Relaxed structures from a DFT study of SiH(NMe2)3 adsorbed on bare CoSi2(111), ending in a Si-Co-Si trilayer

They can include metastable forms and reference structures, such as a clean host or a free molecule. Learned potentials proposed many of the starting structures, and made any amorphous part.

A slab (C6Co27H19N3Si55), relaxed in rev-vdW-DF2 with the first 27 atoms held:
110
Lattice="11.3464 0 0 -5.6732 9.8263 0 0 0 29.2262" pbc="T T F"
Si 0 0 5.039
Si 3.782 0 5.039
Si 7.564 0 5.039
Si -1.891 3.275 5.039
Si 1.891 3.275 5.039
Si 5.673 3.275 5.039
Si -3.782 6.551 5.039
Si 0 6.551 5.039
Si 3.782 6.551 5.039
Co 0 2.184 5.811
Co 3.782 2.184 5.811
Co 7.565 2.184 5.811
Co -1.891 5.459 5.811
Co 1.891 5.459 5.811
Co 5.673 5.459 5.811
Co -3.782 8.735 5.811
Co 0 8.735 5.811
Co 3.782 8.735 5.811
Si 1.891 1.091 6.583
Si 5.673 1.091 6.583
Si 9.455 1.091 6.583
Si 0 4.367 6.583
Si 3.782 4.367 6.583
Si 7.564 4.367 6.583
Si -1.891 7.642 6.583
Si 1.891 7.642 6.583
Si 5.673 7.642 6.583
Si -0.004 2.181 8.103
Si 3.796 2.191 8.108
Si 7.56 2.175 8.089
Si -1.881 5.463 8.098
Si 1.89 5.465 8.099
Si 5.667 5.452 8.105
Si -3.796 8.726 8.109
Si 0.026 8.729 8.101
Si 3.77 8.74 8.102
Co 1.898 1.087 8.905
Co 5.69 1.08 8.916
Co 9.442 1.092 8.919
Co 0 4.363 8.908
Co 3.782 4.383 8.927
Co 7.567 4.361 8.894
Co 1.914 7.637 8.943
Co 5.642 7.629 8.948
Co -1.88 7.651 8.897
Si -3.777 6.547 9.639
Si 3.794 0.003 9.709
Si 11.341 0.003 9.672
Si -1.888 3.271 9.712
Si 1.895 3.274 9.708
Si 5.677 3.272 9.691
Si 0.011 6.551 9.71
Si 3.777 6.541 9.8
Si 1.901 9.816 9.756
Si 1.901 1.087 11.213
Si 5.705 1.09 11.22
Si 9.454 1.109 11.223
Si -0.021 4.347 11.206
Si 3.79 4.362 11.24
Si 7.593 4.38 11.187
Si -1.871 7.643 11.2
Si 5.628 7.608 11.29
Si 1.915 7.655 11.264
Co -3.779 6.551 11.929
Co 3.815 0.011 12.028
Co 1.891 3.263 12.019
Co 5.693 3.288 11.995
Co 9.447 3.27 12.043
Co 0.009 6.549 12.02
Co 5.657 9.817 11.971
Co 1.925 9.81 12.138
Co 3.756 6.51 12.271
Si 1.83 5.41 12.635
Si -3.757 8.748 12.604
Si 0.008 2.178 12.697
Si 3.787 2.187 12.674
Si 7.557 2.236 12.694
Si -1.883 5.468 12.683
Si -0.028 8.705 12.693
Si 5.747 5.439 12.759
Si 3.827 8.748 12.814
H 7.534 0.727 13.542
Si 3.911 6.536 14.482
N 5.612 5.673 14.768
N 3.982 8.434 14.825
H 1.316 5.114 14.947
H 7.066 7.229 14.869
H 6.042 8.967 14.916
H 4.528 3.842 15.009
H 1.856 8.364 15.058
H 6.294 3.711 15.165
H 7.653 5.624 15.315
H 8.287 0.113 15.406
H 10.592 0.402 15.432
C 5.423 4.339 15.406
C 6.794 6.31 15.397
C 2.73 8.85 15.512
C 5.113 9.143 15.467
C 1.741 5.294 15.945
N 3.023 5.97 15.871
H 1.84 4.31 16.445
H 5.333 4.451 16.496
H 1.007 5.899 16.514
H 6.598 6.519 16.462
H 5.221 8.828 16.518
H 2.78 8.594 16.58
C 3.551 6.208 17.205
H 4.513 6.739 17.174
H 3.706 5.257 17.752
H 2.85 6.815 17.811

A slab (C6Co27H19N3Si55), relaxed in vdW-DF2 with the first 27 atoms held:
110
Lattice="11.6053 0 0 -5.8027 10.0505 0 0 0 29.8932" pbc="T T F"
Si 0 0 5.154
Si 3.869 0 5.154
Si 7.737 0 5.154
Si -1.934 3.35 5.154
Si 1.934 3.35 5.154
Si 5.802 3.35 5.154
Si -3.869 6.7 5.154
Si 0 6.7 5.154
Si 3.869 6.7 5.154
Co 0 2.234 5.944
Co 3.869 2.234 5.944
Co 7.737 2.234 5.944
Co -1.934 5.584 5.944
Co 1.934 5.584 5.944
Co 5.802 5.584 5.944
Co -3.869 8.934 5.944
Co 0 8.934 5.944
Co 3.869 8.934 5.944
Si 1.934 1.116 6.733
Si 5.802 1.116 6.733
Si 9.671 1.116 6.733
Si 0 4.466 6.733
Si 3.869 4.466 6.733
Si 7.737 4.466 6.733
Si -1.934 7.817 6.733
Si 1.934 7.817 6.733
Si 5.802 7.817 6.733
Si -0.006 2.225 8.283
Si 3.889 2.243 8.295
Si 7.734 2.229 8.263
Si -1.928 5.588 8.277
Si 1.934 5.586 8.278
Si 5.803 5.573 8.279
Si -3.894 8.915 8.293
Si 0.035 8.927 8.287
Si 3.861 8.943 8.275
Co 1.941 1.106 9.109
Co 5.829 1.108 9.133
Co 9.653 1.115 9.123
Co -0.002 4.46 9.11
Co 3.872 4.489 9.14
Co 7.74 4.46 9.093
Co -1.926 7.826 9.1
Co 1.971 7.805 9.163
Co 5.762 7.794 9.163
Si 3.882 0.003 9.937
Si 11.599 0.001 9.909
Si 1.94 3.344 9.932
Si 5.81 3.349 9.946
Si 9.673 3.344 9.942
Si -3.863 6.694 9.879
Si 0.006 6.702 9.935
Si 1.948 10.036 10.013
Si 3.869 6.686 10.088
Si 7.781 4.491 11.433
Si 1.942 1.099 11.482
Si 5.859 1.122 11.502
Si 9.672 1.146 11.479
Si -0.029 4.437 11.467
Si 3.879 4.46 11.514
Si -1.917 7.816 11.467
Si 1.97 7.818 11.545
Si 5.753 7.769 11.574
Co -3.866 6.702 12.223
Co 3.915 0.016 12.294
Co 1.934 3.333 12.284
Co 9.656 3.339 12.316
Co 5.836 3.376 12.306
Co 0.009 6.693 12.288
Co 5.778 10.034 12.258
Co 1.995 10.01 12.45
Co 3.849 6.637 12.667
Si 1.855 5.525 12.939
Si -3.83 8.957 12.93
Si 0.009 2.227 13.014
Si 3.873 2.236 12.99
Si 7.732 2.3 13.041
Si -1.924 5.59 13.004
Si -0.037 8.893 13.01
Si 5.898 5.567 13.117
Si 3.934 8.924 13.151
H 7.744 0.822 13.842
Si 4.036 6.699 14.933
N 5.768 5.821 15.206
H 7.236 7.374 15.322
N 4.111 8.608 15.276
H 1.627 4.964 15.371
H 6.188 9.109 15.351
H 4.709 3.964 15.454
H 1.979 8.609 15.547
H 6.459 3.858 15.652
H 8.573 0.122 15.794
H 10.904 0.349 15.837
H 7.812 5.781 15.789
C 6.962 6.466 15.848
C 5.581 4.473 15.86
C 5.275 9.321 15.895
C 2.859 9.098 15.959
N 3.126 6.131 16.325
C 1.987 5.201 16.369
H 2.268 4.255 16.856
H 5.465 4.591 16.94
H 1.153 5.64 16.933
H 6.754 6.689 16.9
H 5.391 9.035 16.946
H 2.91 8.905 17.032
C 3.595 6.428 17.691
H 4.473 7.076 17.682
H 3.864 5.507 18.228
H 2.811 6.929 18.275
